Relaxed crystal structures

Hf2InN (P63/mmc), relaxed in HSE06:
{"group": "P6_3/mmc", "cell": {"a": 3.233, "c": 14.813}, "sites": [["Hf", "4f", "1/3", "2/3", 0.5842], ["In", "2c", "1/3", "2/3", 0.25], ["N", "2a", 0, 0, 0]]}
